Relaxed crystal structures

Ho2CoGa8 (P4/mmm), relaxed in r2SCAN:
{"group": "P4/mmm", "cell": {"a": 4.182, "c": 10.964}, "sites": [["Ho", "2g", 0, 0, 0.3058], ["Co", "1a", 0, 0, 0], ["Ga", "2e", 0, 0.5, 0.5], ["Ga", "2h", 0.5, 0.5, 0.3012], ["Ga", "4i", 0, 0.5, 0.1161]]}

Sc2FeAl8 (P4/mmm), relaxed in r2SCAN:
{"group": "P4/mmm", "cell": {"a": 4.106, "c": 10.781}, "sites": [["Sc", "2g", 0, 0, 0.3103], ["Fe", "1a", 0, 0, 0], ["Al", "2e", 0, 0.5, 0.5], ["Al", "2h", 0.5, 0.5, 0.3104], ["Al", "4i", 0, 0.5, 0.1221]]}

Ho2CoAl8 (P4/mmm), relaxed in r2SCAN:
{"group": "P4/mmm", "cell": {"a": 4.181, "c": 11.032}, "sites": [["Ho", "2g", 0, 0, 0.3069], ["Co", "1a", 0, 0, 0], ["Al", "2e", 0, 0.5, 0.5], ["Al", "2h", 0.5, 0.5, 0.3055], ["Al", "4i", 0, 0.5, 0.1162]]}

Ho2FeAl8 (P4/mmm), relaxed in r2SCAN:
{"group": "P4/mmm", "cell": {"a": 4.202, "c": 11.091}, "sites": [["Ho", "2g", 0, 0, 0.3082], ["Fe", "1a", 0, 0, 0], ["Al", "2e", 0, 0.5, 0.5], ["Al", "2h", 0.5, 0.5, 0.308], ["Al", "4i", 0, 0.5, 0.1174]]}
